Relaxed structures from a DFT study of a regular Al-O bond near the interface of amorphous Al2O3 on amorphous InGaZn4O7

They can include metastable forms and reference structures, such as a clean host or a free molecule. Learned potentials proposed many of the starting structures, and made any amorphous part.

A reaction's end (Al52Ga11H2In11O155Zn44), relaxed in r2SCAN:
275
Lattice="11 0 0 0 11 0 0 0 25.5228" pbc="T T T"
O 2.188 0.299 0
Al 3.627 1.34 0.057
Zn 3.569 4.377 0.057
Zn 0.567 1.322 0.203
O 5.52 3.89 0.168
O 8.576 7.718 0.151
Al 10.681 4.572 0.339
Zn 2.25 6.911 0.307
Zn 5.04 8.524 0.324
Ga 6.671 0.494 0.496
Zn 10.523 7.895 0.454
O 7.141 9.759 0.531
In 7.566 5.81 0.662
O 3.143 8.756 0.757
Zn 8.621 2.297 1.423
O 2.986 5.594 1.441
O 6 7.195 1.42
O 3.953 1.853 1.721
H 4.679 10.114 1.662
O 10.433 1.554 1.831
O 6.872 1.355 2.115
O 7.769 3.983 2.059
O 10.846 4.475 2.131
O 0.827 7.594 2.106
In 7.749 8.466 2.093
H 5.255 9.98 2.118
In 5.713 3.198 2.271
Zn 4.443 6.531 2.396
Zn 1.345 5.708 2.58
O 8.661 6.606 2.574
Zn 2.325 8.87 2.611
Zn 10.727 10.895 2.799
O 9.535 9.37 2.949
O 1.685 10.671 3.046
Ga 3.045 0.967 3.093
Zn 0.325 2.784 3.162
O 4.861 4.885 3.319
Zn 10.46 7.684 3.549
In 8.941 4.823 3.641
O 3.788 7.932 3.627
O 6.931 9.595 3.629
O 2.15 2.449 3.819
O 4.386 0.066 3.943
Zn 6.298 0.67 3.887
O 5.558 2.559 4.374
O 1.951 5.474 4.447
Zn 5.283 8.938 4.482
Ga 8.636 10.021 4.584
O 10.197 3.368 4.705
In 3.426 3.858 4.671
O 10.284 0.167 4.789
Zn 5.737 5.746 4.828
O 0.914 8.378 4.864
O 9.96 6.299 5.038
Zn 2.602 7.316 5.084
Zn 1.019 10.318 5.207
O 7.568 5.032 5.282
O 7.676 0.438 5.359
O 6.332 7.382 5.572
In 0.382 4.821 5.749
Zn 4.277 0.498 5.808
O 8.91 8.633 5.767
Zn 9.44 1.575 5.912
Ga 8.112 6.869 5.911
O 4.648 4.664 6.103
O 2.413 0.213 6.226
In 6.469 3.253 6.185
O 5.112 9.756 6.232
In 10.73 7.935 6.608
O 1.844 3.58 6.658
O 3.258 7.74 6.845
Zn 6.68 10.802 6.93
Zn 1.528 1.657 7.034
O 5.423 1.47 7.064
O 8.215 2.476 7.141
Zn 5.341 8.159 7.271
O 0.585 6.155 7.431
O 0.739 9.474 7.5
Zn 2.764 9.583 7.466
O 10.712 1.49 7.594
O 8.754 6.907 7.727
Zn 4.693 5.12 7.986
O 6.265 4.046 8.214
Zn 2.35 6.787 8.228
Zn 9.714 2.877 8.538
Ga 1.991 3.839 8.52
O 5.604 6.762 8.544
O 6.791 9.632 8.457
Zn 4.251 1.183 8.594
Zn 0.046 10.855 8.645
Zn 7 2.343 8.781
O 2.58 2.123 8.89
Zn 7.312 5.633 8.854
Zn 10.26 5.725 8.944
O 3.858 10.296 8.924
O 3.128 5.128 9.132
In 8.378 8.509 9.171
O 8.806 4.482 9.336
O 0.411 4.008 9.413
O 9.528 10.154 9.712
O 2.368 7.739 9.849
O 5.704 1.395 9.94
O 8.57 2.05 10.066
Zn 5.717 10.232 10.086
O 10.431 7.16 10.239
O 1.18 10.979 10.252
O 7.537 7.077 10.427
Zn 5.532 7.284 10.401
In 2.858 9.614 10.698
Ga 8.567 0.388 10.833
In 2.155 1.706 10.978
Ga 1.077 7.275 11.042
Ga 8.433 3.688 11.097
Zn 3.472 5.117 11.22
O 6.611 3.917 11.335
O 4.777 8.847 11.251
Ga 5.422 2.485 11.384
Zn 0.42 4.407 11.37
Zn 10.8 10.005 11.412
O 7.185 10.377 11.368
O 3.717 3.195 11.514
Zn 8.986 6.951 11.74
O 3.494 0.322 11.815
O 9.616 4.947 11.832
O 4.944 6.144 11.944
O 1.705 5.782 12.034
O 1.198 8.818 12.037
O 9.789 0.439 12.194
O 0.736 2.675 12.159
O 9.407 8.652 12.644
Zn 6.477 5.311 12.762
O 8.458 2.652 12.869
Zn 4.745 7.847 12.983
Zn 7.751 9.581 13.026
O 5.644 1.634 13.121
Ga 10.191 2.003 13.133
Al 4.134 0.537 13.414
O 8.008 6.237 13.601
Zn 0.018 8.587 13.684
Zn 9.671 5.284 13.786
O 3.014 7.535 13.864
Zn 4.317 3.27 14.038
Al 2.006 6.075 14.007
Ga 7.12 2.431 14.102
Zn 1.587 2.688 14.135
O 6.347 8.322 14.103
O 2.73 4.433 14.209
O 0.221 6.671 14.213
O 3.207 1.665 14.294
O 6.192 4.08 14.321
O 4.236 9.985 14.326
O 0.218 1.253 14.41
O 10.523 3.727 14.382
O 7.213 10.639 14.6
O 1.246 9.624 14.824
Al 2.866 8.92 14.931
Al 7.58 7.313 14.964
Al 5.793 9.761 15.252
Al 0.377 10.999 15.543
O 7.806 1.894 15.75
O 9.058 7.822 15.829
O 9.722 10.421 15.94
Al 8.138 0.186 15.964
Al 5.899 4.776 16.043
O 4.353 5.699 15.992
O 1.823 6.008 15.969
Al 0.186 6.711 16.041
O 4.595 3.251 16.137
Al 10.759 3.768 16.101
Al 2.966 4.44 16.126
O 1.497 3.255 16.242
O 6.835 6.371 16.229
O 5.327 0.158 16.548
O 10.104 5.415 16.575
O 3.195 8.415 16.578
O 6.376 8.901 16.697
O 7.395 4.149 16.97
Al 9.74 8.966 16.955
O 0.915 0.524 17.053
Al 4.837 1.786 17.086
O 0.34 8.191 17.058
O 9.855 2.853 17.233
Al 3.517 6.494 17.393
Al 1.62 1.993 17.513
Al 7.962 2.528 17.517
Al 8.539 5.375 17.52
O 7.742 0.024 17.712
Al 6.425 7.461 17.792
Al 1.932 8.654 17.82
O 3.289 1.536 17.927
O 3.072 4.726 17.914
Al 6.085 10.25 17.974
O 6.163 2.329 18.191
O 5.028 6.554 18.426
O 7.784 6.603 18.565
O 2.426 7.194 18.613
O 9.481 9.429 18.654
O 2.226 10.035 18.832
O 1.097 2.932 18.91
O 8.784 1.904 19.093
Al 10.2 3.072 19.091
O 9.171 4.573 19.074
O 5.987 8.821 19.075
Al 8.943 0.141 19.231
Al 3.332 0.347 19.244
O 5.09 0.131 19.326
Al 2.508 4.174 19.463
Al 5.741 3.09 19.707
O 6.455 4.684 20.042
Al 10.007 8.49 20.041
O 3.94 3.098 20.094
O 1.139 5.283 20.053
Al 8.188 5.615 20.14
Al 5.194 5.926 20.07
O 0.734 8.405 20.132
O 10.679 0.253 20.254
Al 2.027 6.95 20.32
Al 1.185 10.14 20.412
O 9.356 6.974 20.453
O 7.755 10.805 20.545
O 3.574 5.574 20.63
Al 5.042 8.642 20.565
O 2.448 0.421 20.784
Al 6.106 0.34 20.865
O 10.537 3.031 20.932
O 3.309 8.333 20.968
O 5.908 2.067 21.14
O 5.853 7.152 21.184
Al 0.574 4.363 21.418
O 9.517 9.178 21.616
Al 10.748 1.431 21.66
O 5.301 9.977 21.666
Al 4.26 2.628 21.839
O 2.187 3.757 22.05
O 8.36 5.551 22.016
O 1.831 6.62 22.125
Al 9.022 7.301 22.169
Al 8.416 10.484 22.211
O 0.959 10.055 22.351
O 9.234 1.134 22.507
Al 3.285 5.332 22.505
Al 2.356 0.312 22.576
Al 2.966 8.069 22.735
O 3.964 1.144 22.764
O 4.712 4.08 22.811
O 1.07 1.605 22.935
O 6.845 0.318 22.99
O 10.781 4.812 22.955
O 7.629 7.947 22.993
Al 5.976 7.219 23.076
O 4.207 6.835 23.163
Al 8.948 4.584 23.332
O 10.425 7.486 23.258
O 7.547 3.381 23.382
Al 10.627 9.297 23.366
Al 5.076 10.566 23.392
Al 7.904 1.663 23.541
O 3.26 9.841 23.492
Al 0.802 6.352 23.638
Al 1.651 3.253 23.776
O 8.99 9.946 23.866
Al 6.038 4.215 23.996
O 2.285 5.09 24.095
O 5.757 8.866 24.108
O 6.532 5.88 24.205
O 1.909 7.863 24.188
Al 7.737 8.888 24.547
O 3.025 2.725 24.767
Al 2.104 9.551 25.002
O 5.064 0.427 25.078
O 0.401 3.152 25.106
O 9.073 4.724 25.116
O 0.289 9.532 25.088
O 8.028 1.5 25.268
O 0.342 6.14 25.416

A reaction's end (Al52Ga11H2In11O155Zn44), relaxed in r2SCAN:
275
Lattice="11 0 0 0 11 0 0 0 25.5228" pbc="T T T"
Zn 3.582 4.39 0.04
O 5.582 4.033 0.234
O 8.493 7.806 0.186
Al 10.715 4.583 0.33
Zn 0.851 1.421 0.366
Zn 2.203 6.97 0.383
Zn 10.476 7.868 0.444
Zn 5.026 8.669 0.364
In 7.553 5.846 0.605
O 6.882 9.822 0.597
O 3.145 8.952 0.746
Ga 6.827 0.593 0.868
O 5.077 1.401 1.208
O 2.534 1.375 1.43
Zn 8.828 2.404 1.426
O 2.986 5.609 1.434
O 5.991 7.234 1.418
O 10.535 1.577 1.876
H 4.797 0.912 2.04
O 7.877 4.093 2.017
O 10.85 4.492 2.134
O 0.85 7.573 2.105
In 7.701 8.484 2.127
In 5.95 3.288 2.311
O 7.381 1.405 2.432
Zn 4.454 6.522 2.365
Zn 1.356 5.701 2.601
O 8.728 6.685 2.621
Zn 2.314 8.869 2.587
Zn 10.623 10.928 2.85
O 9.475 9.388 2.977
Ga 2.701 0.877 3.15
Zn 0.347 2.832 3.197
O 4.886 4.885 3.309
O 1.507 10.486 3.297
Zn 10.442 7.701 3.543
O 4.378 0.246 3.579
O 3.781 7.923 3.606
In 8.985 4.876 3.663
O 6.894 9.638 3.657
Zn 6.399 0.708 3.974
O 2.119 2.45 3.966
O 5.602 2.575 4.339
Zn 5.292 8.877 4.445
O 1.964 5.455 4.457
Ga 8.612 10.014 4.644
O 10.2 3.392 4.724
In 3.445 3.862 4.674
Zn 5.726 5.766 4.836
O 10.221 0.158 4.851
O 0.854 8.271 4.909
O 9.934 6.272 5.111
Zn 2.582 7.316 5.074
O 7.543 5.036 5.268
Zn 0.928 10.239 5.31
O 7.653 0.4 5.476
Zn 4.271 0.549 5.559
O 6.329 7.399 5.587
In 0.391 4.826 5.782
O 8.895 8.616 5.802
Ga 8.112 6.853 5.936
Zn 9.427 1.569 5.958
O 2.445 0.251 6.126
O 4.665 4.661 6.102
O 4.983 9.79 6.128
In 6.475 3.265 6.201
O 1.857 3.604 6.686
In 10.706 7.91 6.667
O 3.277 7.729 6.83
Zn 6.547 10.805 6.946
O 5.337 1.485 6.951
Zn 1.549 1.673 6.967
O 8.221 2.505 7.162
Zn 5.338 8.178 7.255
Zn 2.861 9.629 7.349
O 0.771 9.524 7.405
O 0.588 6.15 7.479
O 10.745 1.509 7.594
O 8.74 6.909 7.758
Zn 4.682 5.121 7.991
O 6.251 4.044 8.226
Zn 2.365 6.795 8.224
O 6.676 9.563 8.403
Zn 4.246 1.203 8.532
Ga 1.987 3.833 8.544
O 5.599 6.757 8.539
Zn 9.753 2.884 8.564
Zn 0.074 10.856 8.619
Zn 7.039 2.38 8.809
O 2.575 2.114 8.89
Zn 7.304 5.631 8.876
O 3.853 10.315 8.893
Zn 10.256 5.721 8.982
O 3.125 5.127 9.143
In 8.305 8.528 9.177
O 0.408 3.997 9.442
O 8.798 4.477 9.354
O 9.521 10.147 9.645
O 2.361 7.732 9.846
O 5.708 1.398 9.898
O 8.592 2.049 10.075
Zn 5.671 10.242 10.075
O 1.16 10.965 10.25
O 10.443 7.153 10.266
O 7.525 7.074 10.438
Zn 5.513 7.275 10.396
In 2.842 9.613 10.661
Ga 8.581 0.37 10.797
In 2.149 1.697 10.969
Ga 8.44 3.684 11.12
Ga 1.091 7.262 11.06
Zn 3.475 5.11 11.226
O 4.758 8.844 11.234
O 6.613 3.905 11.333
O 7.214 10.304 11.28
Ga 5.416 2.476 11.362
Zn 0.424 4.403 11.402
Zn 10.786 9.967 11.399
O 3.716 3.188 11.503
Zn 8.987 6.945 11.741
O 3.511 0.318 11.771
O 9.619 4.945 11.849
O 4.944 6.14 11.947
O 1.209 8.814 12.039
O 1.716 5.773 12.052
O 9.776 0.411 12.178
O 0.726 2.652 12.152
O 9.419 8.651 12.633
Zn 6.478 5.304 12.767
O 8.462 2.642 12.874
Zn 4.734 7.852 12.972
Zn 7.752 9.577 12.996
O 5.65 1.61 13.091
Ga 10.186 1.973 13.119
Al 4.128 0.532 13.381
O 8.009 6.235 13.603
Zn 0.025 8.58 13.688
Zn 9.677 5.293 13.808
O 3.022 7.532 13.882
Zn 4.307 3.261 14.035
Al 2.021 6.071 14.033
Ga 7.111 2.406 14.097
Zn 1.568 2.69 14.141
O 6.354 8.332 14.062
O 3.191 1.662 14.243
O 2.724 4.423 14.226
O 0.238 6.674 14.241
O 6.18 4.058 14.313
O 4.232 9.986 14.297
O 0.199 1.249 14.413
O 10.546 3.735 14.382
O 7.222 10.647 14.57
O 1.246 9.631 14.811
Al 2.864 8.932 14.933
Al 7.566 7.322 14.959
Al 5.793 9.77 15.212
Al 0.37 10.992 15.543
O 7.809 1.885 15.745
O 9.025 7.833 15.846
O 9.718 10.414 15.939
Al 8.135 0.175 15.956
Al 5.896 4.766 16.037
O 4.344 5.673 16.007
O 1.847 6.006 16.002
O 4.581 3.223 16.135
Al 10.768 3.769 16.104
Al 0.215 6.711 16.07
Al 2.977 4.404 16.15
O 6.8 6.369 16.199
O 1.498 3.239 16.259
O 5.332 0.162 16.511
O 10.117 5.42 16.576
O 3.185 8.452 16.585
O 6.349 8.889 16.65
O 7.399 4.151 16.955
Al 9.73 8.967 16.97
O 0.914 0.512 17.051
Al 4.825 1.766 17.099
O 0.337 8.206 17.058
O 9.851 2.865 17.232
Al 3.484 6.474 17.395
Al 1.612 1.977 17.536
Al 7.962 2.527 17.504
Al 8.554 5.363 17.523
O 7.739 10.994 17.703
Al 6.416 7.448 17.757
Al 1.929 8.688 17.832
O 3.279 1.517 17.947
O 3.078 4.696 17.939
Al 6.076 10.231 17.925
O 6.169 2.316 18.182
O 5.007 6.572 18.422
O 7.772 6.59 18.54
O 2.38 7.191 18.591
O 9.502 9.439 18.673
O 1.089 2.909 18.937
O 2.198 10.05 18.881
O 6.029 8.815 19.034
O 8.78 1.895 19.075
Al 10.192 3.076 19.095
O 9.172 4.582 19.073
Al 8.956 0.139 19.24
O 5.076 0.111 19.277
Al 3.307 0.358 19.306
Al 2.535 4.154 19.51
Al 5.759 3.057 19.712
O 6.464 4.655 20.023
Al 5.202 5.893 20.043
O 3.963 3.024 20.113
O 1.135 5.273 20.05
Al 8.184 5.629 20.134
Al 10.015 8.522 20.083
O 0.74 8.413 20.204
O 10.67 0.259 20.291
Al 2.012 6.941 20.302
O 9.323 7.012 20.45
Al 5.081 8.582 20.506
Al 1.189 10.156 20.501
O 3.593 5.504 20.599
O 7.778 10.805 20.564
Al 6.111 0.298 20.762
O 2.474 0.387 20.883
O 10.476 3.055 20.93
O 3.368 8.238 20.904
O 5.952 2.007 21.131
O 5.91 7.109 21.141
Al 0.574 4.342 21.414
O 5.386 9.921 21.591
Al 10.699 1.462 21.676
O 9.522 9.193 21.669
Al 4.316 2.55 21.855
O 2.208 3.77 22.015
O 8.383 5.536 22.009
O 1.859 6.596 22.107
Al 9.034 7.288 22.183
Al 8.393 10.482 22.25
O 0.922 10.081 22.438
Al 3.311 5.269 22.475
O 9.193 1.132 22.552
Al 3.036 7.972 22.681
Al 2.293 0.34 22.759
O 4.02 1.075 22.792
O 4.752 4.021 22.808
O 1.033 1.72 22.851
O 10.801 4.804 22.959
Al 6.012 7.182 23.04
O 7.642 7.959 22.986
O 6.809 0.267 23.114
O 4.265 6.74 23.105
Al 8.968 4.559 23.322
O 10.441 7.47 23.268
O 3.344 9.655 23.337
Al 5.037 10.461 23.278
O 7.557 3.357 23.414
Al 10.59 9.294 23.405
Al 7.868 1.628 23.616
Al 0.838 6.334 23.634
Al 1.69 3.252 23.764
O 8.957 9.955 23.934
Al 6.058 4.211 24.006
O 2.309 5.058 24.078
O 5.764 8.81 24.102
O 6.592 5.868 24.16
O 1.993 7.776 24.187
Al 7.641 8.933 24.539
O 2.142 0.286 24.724
O 3.146 2.718 24.724
Al 2.109 9.486 24.832
H 4.735 0.059 24.924
O 0.481 3.181 25.135
O 9.101 4.74 25.109
O 0.309 9.421 25.111
O 7.965 1.57 25.363
O 0.354 6.151 25.415
Al 3.535 1.202 25.49

A reaction's end (Al52Ga11H2In11O155Zn44), relaxed in r2SCAN:
275
Lattice="11 0 0 0 11 0 0 0 25.5228" pbc="T T T"
Zn 3.602 4.427 0.045
Al 3.593 1.316 0.079
Zn 0.525 1.326 0.216
O 5.595 4.082 0.222
O 8.54 7.705 0.159
Al 10.679 4.577 0.366
Zn 2.224 6.977 0.401
Zn 10.49 7.879 0.434
Zn 5.073 8.633 0.382
Ga 6.629 0.459 0.532
In 7.493 5.763 0.64
O 7.024 9.704 0.582
O 3.19 8.839 0.797
Zn 8.6 2.283 1.434
O 2.984 5.601 1.449
O 5.995 7.189 1.426
O 3.961 1.868 1.717
O 10.405 1.545 1.842
O 6.852 1.353 2.124
O 7.767 3.961 2.09
O 0.866 7.592 2.093
In 7.743 8.418 2.12
O 10.851 4.467 2.155
In 5.703 3.203 2.3
Zn 4.453 6.516 2.394
Zn 1.353 5.691 2.598
O 8.703 6.592 2.58
Zn 2.35 8.893 2.645
Zn 10.726 10.881 2.809
O 9.535 9.356 2.949
O 1.674 10.681 3.037
Ga 3.05 0.952 3.074
Zn 0.326 2.768 3.174
O 4.859 4.878 3.344
Zn 10.469 7.668 3.526
O 3.79 7.907 3.631
O 6.946 9.569 3.645
In 8.946 4.811 3.65
O 2.158 2.433 3.812
O 4.403 10.978 3.834
Zn 6.308 0.613 3.859
O 5.488 2.509 4.395
O 1.948 5.46 4.461
Zn 5.263 8.949 4.45
Ga 8.641 10.005 4.594
O 10.201 3.354 4.719
In 3.42 3.841 4.69
O 10.28 0.156 4.795
O 0.919 8.367 4.843
Zn 5.731 5.752 4.85
O 9.957 6.291 5.056
Zn 2.602 7.298 5.085
O 7.561 5.014 5.283
Zn 1.005 10.31 5.254
O 7.668 0.429 5.352
O 6.35 7.383 5.58
Zn 4.31 0.528 5.71
In 0.378 4.814 5.764
O 8.92 8.631 5.792
Zn 9.44 1.572 5.911
Ga 8.126 6.857 5.92
O 4.649 4.657 6.113
O 2.454 0.246 6.178
In 6.459 3.24 6.185
O 5.07 9.759 6.213
In 10.75 7.934 6.601
O 1.852 3.58 6.66
O 3.269 7.729 6.837
Zn 6.658 10.794 6.915
O 5.415 1.459 7.047
Zn 1.541 1.652 7.026
O 8.211 2.465 7.139
Zn 5.367 8.155 7.257
O 0.591 6.16 7.438
O 0.775 9.515 7.424
Zn 2.843 9.603 7.402
O 10.724 1.491 7.586
O 8.752 6.891 7.738
Zn 4.693 5.114 7.995
O 6.263 4.037 8.216
Zn 2.363 6.791 8.228
O 6.773 9.608 8.431
Zn 9.717 2.872 8.535
Ga 1.993 3.837 8.524
O 5.603 6.757 8.544
Zn 4.251 1.184 8.578
Zn 0.062 10.845 8.625
Zn 7.004 2.339 8.782
O 2.58 2.12 8.888
Zn 7.31 5.626 8.854
Zn 10.255 5.726 8.945
O 3.864 10.299 8.921
O 3.126 5.128 9.138
In 8.367 8.504 9.166
O 8.805 4.473 9.336
O 0.409 4.007 9.411
O 9.533 10.148 9.684
O 2.355 7.742 9.845
O 5.701 1.392 9.935
O 8.572 2.045 10.063
Zn 5.708 10.227 10.071
O 10.425 7.159 10.242
O 1.177 10.975 10.242
O 7.533 7.073 10.427
Zn 5.529 7.281 10.402
In 2.855 9.614 10.687
Ga 8.571 0.377 10.814
In 2.149 1.703 10.976
Ga 1.072 7.274 11.043
Ga 8.429 3.683 11.096
Zn 3.468 5.115 11.226
O 4.772 8.845 11.249
O 6.607 3.913 11.335
O 7.193 10.353 11.337
Ga 5.416 2.482 11.381
Zn 0.414 4.405 11.369
Zn 10.799 10 11.401
O 3.712 3.192 11.511
Zn 8.98 6.952 11.742
O 3.483 0.318 11.816
O 9.61 4.943 11.832
O 4.939 6.144 11.947
O 1.699 5.782 12.034
O 1.194 8.819 12.035
O 9.785 0.433 12.18
O 0.729 2.671 12.156
O 9.399 8.656 12.642
Zn 6.473 5.308 12.763
O 8.45 2.644 12.868
Zn 4.739 7.849 12.983
Zn 7.742 9.588 13.019
O 5.636 1.63 13.118
Ga 10.182 1.995 13.128
Al 4.123 0.538 13.415
O 8.003 6.238 13.6
Zn 0.012 8.592 13.679
Zn 9.665 5.28 13.784
O 3.007 7.539 13.865
Zn 4.308 3.273 14.041
Al 1.994 6.081 14.006
Ga 7.11 2.428 14.104
Zn 1.574 2.689 14.136
O 6.346 8.331 14.101
O 2.718 4.436 14.207
O 0.206 6.674 14.205
O 3.198 1.67 14.291
O 6.183 4.079 14.322
O 4.229 9.988 14.333
O 0.206 1.246 14.407
O 10.512 3.722 14.384
O 7.208 10.651 14.597
O 1.236 9.622 14.829
Al 2.858 8.921 14.936
Al 7.578 7.317 14.962
Al 5.791 9.769 15.25
Al 0.364 10.996 15.546
O 7.793 1.901 15.756
O 9.061 7.818 15.834
O 9.707 10.422 15.948
Al 8.126 0.193 15.971
Al 5.888 4.784 16.045
O 4.339 5.707 15.985
O 1.805 6.02 15.96
Al 0.164 6.723 16.036
O 4.585 3.258 16.142
Al 10.746 3.768 16.104
Al 2.95 4.452 16.118
O 1.485 3.257 16.241
O 6.817 6.381 16.22
O 5.322 0.168 16.552
O 10.097 5.415 16.576
O 3.183 8.417 16.586
O 6.386 8.915 16.695
O 7.386 4.158 16.977
Al 9.728 8.97 16.968
O 0.905 0.526 17.053
Al 4.829 1.795 17.093
O 0.329 8.196 17.068
O 9.841 2.857 17.244
Al 3.506 6.508 17.387
Al 1.61 1.995 17.511
Al 7.946 2.532 17.527
Al 8.54 5.372 17.531
O 7.731 0.044 17.723
Al 6.418 7.465 17.785
Al 1.919 8.66 17.831
O 3.278 1.538 17.928
O 3.05 4.746 17.9
Al 6.077 10.261 17.978
O 6.152 2.339 18.204
O 5.021 6.555 18.417
O 7.776 6.605 18.559
O 2.417 7.2 18.623
O 9.47 9.448 18.664
O 2.218 10.043 18.843
O 1.087 2.943 18.905
O 8.77 1.917 19.113
Al 10.192 3.077 19.104
O 9.177 4.587 19.087
O 5.968 8.827 19.067
Al 8.925 0.154 19.248
O 5.081 0.137 19.335
Al 3.324 0.356 19.25
Al 2.492 4.188 19.44
Al 5.729 3.1 19.724
O 3.919 3.124 20.063
O 6.454 4.694 20.053
O 1.142 5.279 20.084
Al 8.191 5.633 20.146
Al 5.191 5.935 20.064
O 0.73 8.415 20.148
Al 10.004 8.526 20.059
O 10.673 0.254 20.266
Al 2.032 6.958 20.334
O 9.326 7.02 20.447
Al 1.185 10.148 20.426
O 3.569 5.598 20.629
Al 5.029 8.653 20.562
O 7.739 10.811 20.568
O 2.445 0.437 20.798
Al 6.085 0.357 20.883
O 10.545 3.019 20.946
O 3.299 8.348 20.98
O 5.852 2.079 21.16
O 5.851 7.166 21.171
Al 0.601 4.33 21.437
Al 10.738 1.42 21.684
O 9.533 9.2 21.65
O 5.284 9.983 21.672
Al 4.153 2.672 21.822
O 8.412 5.559 22.015
O 2.237 3.717 22.057
O 1.837 6.636 22.145
Al 9.034 7.307 22.177
Al 8.389 10.469 22.241
O 0.951 10.072 22.37
O 9.228 1.113 22.535
Al 3.304 5.356 22.507
Al 2.344 0.322 22.595
O 3.943 1.169 22.786
O 4.715 4.119 22.781
Al 2.967 8.075 22.753
O 6.825 0.317 23.01
O 1.061 1.619 22.96
O 10.824 4.794 22.975
O 7.63 7.974 22.967
Al 5.979 7.228 23.055
O 4.215 6.848 23.157
Al 8.988 4.596 23.341
O 10.437 7.484 23.274
O 7.615 3.4 23.367
Al 10.611 9.305 23.379
Al 5.061 10.526 23.408
O 3.25 9.845 23.498
Al 7.894 1.669 23.55
Al 0.828 6.351 23.666
H 5.481 2.185 23.815
Al 1.674 3.26 23.811
Al 6.064 4.222 23.949
O 8.962 9.939 23.911
O 2.298 5.083 24.089
O 6.569 5.886 24.134
O 5.757 8.85 24.102
O 1.939 7.857 24.235
H 5.759 2.349 24.487
Al 7.702 8.866 24.556
O 3.072 2.743 24.792
Al 2.105 9.559 25.024
O 0.423 3.163 25.14
O 9.077 4.73 25.135
O 0.284 9.517 25.098
O 4.993 0.299 25.155
O 7.964 1.484 25.284
O 0.346 6.137 25.432
O 2.141 0.317 25.511
